Relaxed structures: Im-3m Na(110) on Pnma Ni2Si(100)

6 cells of Na(110) on 3 of Ni2Si(100), with [1-1-1] along [010]; the film is strained by +2.4% and +2.1% in the plane and −1.7% along its normal. The learned potential PET-MAD placed the film on the substrate, for up to three pairs of terminations. DFT then relaxed up to 6 Å on each side of the interface, with the rest of the substrate held and the rest of the film rigid, and the same atoms of each slab alone.

The interface (Na24Ni60Si30), relaxed in r2SCAN+rVV10:
114
Lattice="3.698 0 0 0 20.9884 0 0 0 35.84" pbc="T T F"
Ni 0.925 4.843 6.945
Ni 0.925 11.839 6.945
Ni 0.925 18.835 6.945
Ni 0.927 0.346 7.564
Si 0.927 2.627 7.598
Si 2.776 6.073 7.649
Ni 0.927 7.342 7.564
Si 0.927 9.623 7.598
Si 2.776 13.069 7.649
Ni 0.927 14.338 7.564
Si 0.927 16.619 7.598
Si 2.776 20.065 7.649
Ni 2.775 3.864 8.255
Ni 2.775 10.86 8.255
Ni 2.775 17.856 8.255
Ni 2.775 1.465 8.722
Ni 2.775 8.461 8.722
Ni 2.775 15.457 8.722
Ni 0.927 5.466 9.246
Ni 0.927 12.462 9.246
Ni 0.927 19.458 9.246
Si 0.927 0.732 9.925
Ni 0.925 3.023 9.888
Si 0.927 7.728 9.925
Ni 0.925 10.019 9.888
Si 0.927 14.725 9.925
Ni 0.925 17.015 9.888
Si 2.775 4.254 10.488
Si 2.775 11.25 10.488
Si 2.775 18.246 10.488
Ni 2.775 6.543 10.574
Ni 2.775 13.539 10.574
Ni 2.775 20.535 10.574
Ni 2.772 1.973 11.219
Ni 2.772 8.969 11.219
Ni 2.772 15.965 11.219
Ni 0.924 4.97 11.661
Ni 0.924 11.966 11.661
Ni 0.924 18.962 11.661
Ni 0.925 0.418 12.24
Ni 0.925 7.415 12.24
Ni 0.925 14.411 12.24
Si 0.925 2.7 12.427
Si 0.925 9.696 12.427
Si 0.925 16.692 12.427
Si 2.774 6.198 12.83
Si 2.774 13.194 12.83
Si 2.774 20.19 12.83
Ni 2.774 3.917 13.016
Ni 2.774 10.913 13.016
Ni 2.774 17.909 13.016
Ni 2.773 1.426 13.648
Ni 2.773 8.421 13.646
Ni 2.775 15.417 13.649
Ni 0.925 5.553 14.094
Ni 0.925 12.551 14.094
Ni 0.925 19.544 14.093
Ni 0.923 3.075 14.664
Ni 0.923 10.073 14.663
Ni 0.928 17.067 14.664
Si 0.924 0.801 14.904
Si 0.924 7.798 14.905
Si 0.927 14.793 14.91
Si 2.772 4.263 15.345
Si 2.772 11.261 15.343
Si 2.779 18.255 15.344
Ni 2.773 6.541 15.496
Ni 2.775 13.539 15.5
Ni 2.774 20.535 15.493
Ni 2.771 2.041 16.044
Ni 2.772 9.037 16.039
Ni 2.779 16.033 16.045
Ni 0.922 4.938 16.568
Ni 0.921 11.94 16.567
Ni 0.933 18.934 16.567
Ni 0.921 0.364 17.101
Ni 0.926 7.356 17.102
Ni 0.929 14.355 17.109
Si 0.92 2.584 17.626
Si 0.923 9.579 17.621
Si 0.933 16.578 17.629
Ni 2.769 3.87 17.801
Si 2.776 6.145 17.799
Ni 2.768 10.866 17.789
Si 2.777 13.143 17.807
Ni 2.787 17.864 17.794
Si 2.771 20.14 17.795
Ni 2.768 1.39 18.394
Ni 2.776 8.385 18.385
Ni 2.78 15.384 18.396
Na 0.902 0.037 20.14
Na 0.95 7.05 20.148
Na 0.874 3.655 20.225
Na 0.781 10.688 20.195
Na 0.925 14.065 20.175
Na 1.163 17.616 20.231
Na 2.409 1.752 23.024
Na 2.975 15.823 23.044
Na 2.959 5.361 23.154
Na 0.825 8.824 23.229
Na 2.405 12.28 23.159
Na 0.493 19.286 23.29
Na 3.221 0.059 26.066
Na 0.756 3.557 26.066
Na 1.989 7.055 26.066
Na 3.221 10.553 26.066
Na 0.756 14.051 26.066
Na 1.989 17.549 26.066
Na 1.989 1.812 28.972
Na 3.222 5.31 28.972
Na 0.756 8.808 28.972
Na 1.989 12.306 28.972
Na 3.222 15.804 28.972
Na 0.756 19.302 28.972

The strained slab of Im-3m Na(110) alone (Na24), relaxed in r2SCAN+rVV10:
24
Lattice="3.698 0 0 0 20.9884 0 0 0 22.4" pbc="T T F"
Na 3.239 0.022 6.857
Na 0.77 3.526 6.866
Na 1.994 7.029 6.861
Na 3.247 10.509 6.875
Na 0.778 14.009 6.869
Na 1.983 17.518 6.858
Na 1.997 1.774 9.719
Na 3.213 5.274 9.72
Na 0.759 8.765 9.727
Na 1.995 12.265 9.727
Na 3.219 15.771 9.72
Na 0.757 19.27 9.727
Na 3.23 0.038 12.637
Na 0.765 3.536 12.637
Na 1.998 7.034 12.637
Na 3.23 10.532 12.637
Na 0.765 14.03 12.637
Na 1.998 17.528 12.637
Na 1.998 1.791 15.543
Na 3.231 5.289 15.543
Na 0.765 8.787 15.543
Na 1.998 12.285 15.543
Na 3.231 15.783 15.543
Na 0.765 19.281 15.543

The interface (Na24Ni60Si30), relaxed in r2SCAN+rVV10:
114
Lattice="3.698 0 0 0 20.9884 0 0 0 35.84" pbc="T T F"
Ni 2.776 1.722 6.996
Ni 2.776 8.718 6.996
Ni 2.776 15.714 6.996
Ni 0.926 4.984 7.281
Ni 0.926 11.98 7.281
Ni 0.926 18.977 7.281
Si 0.926 2.739 7.832
Si 0.926 9.735 7.832
Si 0.926 16.732 7.832
Si 2.776 6.193 7.926
Si 2.776 13.19 7.926
Si 2.776 20.186 7.926
Ni 0.926 0.436 8.045
Ni 0.926 7.432 8.045
Ni 0.926 14.429 8.045
Ni 2.776 3.917 8.536
Ni 2.776 10.914 8.536
Ni 2.776 17.91 8.536
Ni 2.775 1.501 9.313
Ni 2.775 8.497 9.313
Ni 2.775 15.493 9.313
Ni 0.927 5.511 9.637
Ni 0.927 12.507 9.637
Ni 0.927 19.503 9.637
Ni 0.925 3.04 10.198
Ni 0.925 10.037 10.198
Ni 0.925 17.033 10.198
Si 0.926 0.74 10.424
Si 0.926 7.736 10.424
Si 0.926 14.732 10.424
Si 2.775 4.264 10.805
Si 2.775 11.26 10.805
Si 2.775 18.256 10.805
Ni 2.775 6.542 11.058
Ni 2.775 13.538 11.058
Ni 2.775 20.534 11.058
Ni 2.772 2.028 11.681
Ni 2.772 9.024 11.681
Ni 2.772 16.02 11.681
Ni 0.925 4.943 12.067
Ni 0.925 11.939 12.067
Ni 0.925 18.936 12.067
Ni 0.925 0.418 12.697
Ni 0.925 7.415 12.697
Ni 0.925 14.411 12.697
Si 0.925 2.7 12.883
Si 0.925 9.696 12.883
Si 0.925 16.692 12.883
Si 2.775 6.192 13.302
Si 2.774 13.187 13.303
Si 2.773 20.182 13.301
Ni 2.774 3.906 13.5
Ni 2.774 10.902 13.504
Ni 2.773 17.897 13.501
Ni 2.774 1.425 14.116
Ni 2.775 8.421 14.12
Ni 2.772 15.415 14.12
Ni 0.926 5.522 14.497
Ni 0.924 12.516 14.5
Ni 0.924 19.509 14.495
Ni 0.927 3.05 15.169
Ni 0.927 10.045 15.172
Ni 0.921 17.039 15.171
Si 0.924 0.773 15.394
Si 0.928 7.771 15.405
Si 0.923 14.764 15.405
Si 2.777 4.256 15.783
Si 2.775 11.25 15.79
Si 2.769 18.245 15.784
Ni 2.777 6.545 15.88
Ni 2.773 13.539 15.883
Ni 2.772 20.536 15.871
Ni 2.776 1.982 16.595
Ni 2.779 8.98 16.605
Ni 2.768 15.975 16.602
Ni 0.93 5.093 16.948
Ni 0.919 19.085 16.946
Ni 0.926 12.089 16.954
Ni 0.92 0.486 17.656
Ni 0.934 7.482 17.669
Ni 0.92 14.479 17.669
Si 0.93 2.775 17.817
Si 0.929 9.771 17.834
Si 0.916 16.768 17.827
Ni 2.781 3.968 18.123
Ni 2.776 10.967 18.133
Ni 2.765 17.965 18.125
Si 2.785 6.242 18.172
Si 2.77 13.243 18.181
Si 2.766 20.239 18.164
Na 2.787 1.589 19.916
Na 2.8 8.572 19.943
Na 2.741 15.6 19.941
Na 0.957 5.005 20.143
Na 0.898 19.058 20.137
Na 0.919 12.036 20.167
Na 3.214 3.366 23.109
Na 0.817 6.927 23.12
Na 2.196 10.331 23.115
Na 3.22 13.815 23.113
Na 0.855 17.23 23.131
Na 2.132 20.81 23.106
Na 0.828 1.578 25.996
Na 2.061 5.076 25.996
Na 3.294 8.574 25.996
Na 0.828 12.072 25.996
Na 2.061 15.57 25.996
Na 3.294 19.068 25.996
Na 3.294 3.331 28.902
Na 0.828 6.829 28.902
Na 2.061 10.327 28.902
Na 3.294 13.825 28.902
Na 0.828 17.323 28.902
Na 2.061 20.821 28.902

The interface (Na24Ni60Si30), relaxed in r2SCAN+rVV10:
114
Lattice="3.698 0 0 0 20.9884 0 0 0 35.84" pbc="T T F"
Ni 0.924 0.457 7.108
Ni 0.924 7.453 7.108
Ni 0.924 14.449 7.108
Si 0.925 2.733 7.193
Si 0.925 9.729 7.193
Si 0.925 16.725 7.193
Si 2.773 6.284 7.572
Si 2.773 13.28 7.572
Si 2.773 20.276 7.572
Ni 2.773 3.982 7.702
Ni 2.773 10.978 7.702
Ni 2.773 17.974 7.702
Ni 2.773 1.614 8.264
Ni 2.773 8.61 8.264
Ni 2.773 15.606 8.264
Ni 0.925 5.438 8.665
Ni 0.925 12.434 8.665
Ni 0.925 19.43 8.665
Si 0.926 0.747 9.426
Si 0.926 7.743 9.426
Si 0.926 14.739 9.426
Ni 0.925 3.05 9.464
Ni 0.925 10.046 9.464
Ni 0.925 17.043 9.464
Si 2.775 4.261 9.972
Si 2.775 11.257 9.972
Si 2.775 18.253 9.972
Ni 2.774 6.555 10.051
Ni 2.774 13.551 10.051
Ni 2.774 20.547 10.051
Ni 2.773 1.965 10.758
Ni 2.773 8.961 10.758
Ni 2.773 15.957 10.758
Ni 0.924 4.97 11.162
Ni 0.924 11.966 11.162
Ni 0.924 18.963 11.162
Ni 0.924 0.415 11.735
Ni 0.924 7.411 11.735
Ni 0.924 14.407 11.735
Si 0.925 2.7 11.941
Si 0.925 9.696 11.941
Si 0.925 16.692 11.941
Si 2.774 6.198 12.345
Si 2.774 13.194 12.345
Si 2.774 20.19 12.345
Ni 2.774 3.917 12.531
Ni 2.774 10.913 12.531
Ni 2.774 17.909 12.531
Ni 2.774 1.391 13.22
Ni 2.775 8.384 13.225
Ni 2.772 15.381 13.221
Ni 0.926 5.64 13.612
Ni 0.924 12.632 13.611
Ni 0.924 19.628 13.607
Ni 0.926 3.085 14.15
Ni 0.925 10.078 14.151
Ni 0.923 17.073 14.15
Si 0.924 0.835 14.588
Si 0.927 7.831 14.598
Si 0.923 14.825 14.592
Si 2.777 4.28 14.821
Si 2.774 11.272 14.823
Si 2.77 18.269 14.819
Ni 2.778 6.566 15.175
Ni 2.771 13.56 15.171
Ni 2.772 20.558 15.164
Ni 2.773 2.083 15.622
Ni 2.775 9.078 15.63
Ni 2.772 16.072 15.624
Ni 0.92 18.961 15.948
Ni 0.93 4.969 15.955
Ni 0.925 11.962 15.956
Ni 0.925 0.425 16.834
Ni 0.933 7.422 16.847
Ni 0.916 14.418 16.84
Ni 2.783 3.96 17.267
Ni 2.774 10.957 17.274
Ni 2.764 17.952 17.261
Si 0.933 2.743 17.454
Si 0.928 9.741 17.469
Si 2.767 13.25 17.546
Si 0.914 16.736 17.454
Si 2.769 20.244 17.537
Si 2.786 6.252 17.55
Ni 2.78 1.53 17.995
Ni 2.781 8.529 18.008
Ni 2.761 15.526 18
Ni 0.939 5.183 18.309
Ni 0.921 12.187 18.311
Ni 0.914 19.177 18.297
Na 0.963 0.438 19.982
Na 0.948 7.439 20.015
Na 0.866 14.476 20.008
Na 2.86 3.698 20.099
Na 2.756 10.746 20.113
Na 2.708 17.754 20.087
Na 2.363 5.628 22.996
Na 1.284 12.51 22.997
Na 0.154 19.541 22.997
Na 1.22 2.113 23.116
Na 0.036 9.046 23.13
Na 2.603 15.983 23.122
Na 2.517 0.313 25.961
Na 0.051 3.811 25.961
Na 1.284 7.309 25.961
Na 2.517 10.807 25.961
Na 0.051 14.306 25.961
Na 1.284 17.804 25.961
Na 1.284 2.066 28.867
Na 2.517 5.564 28.867
Na 0.052 9.063 28.867
Na 1.284 12.561 28.867
Na 2.517 16.059 28.867
Na 0.052 19.557 28.867
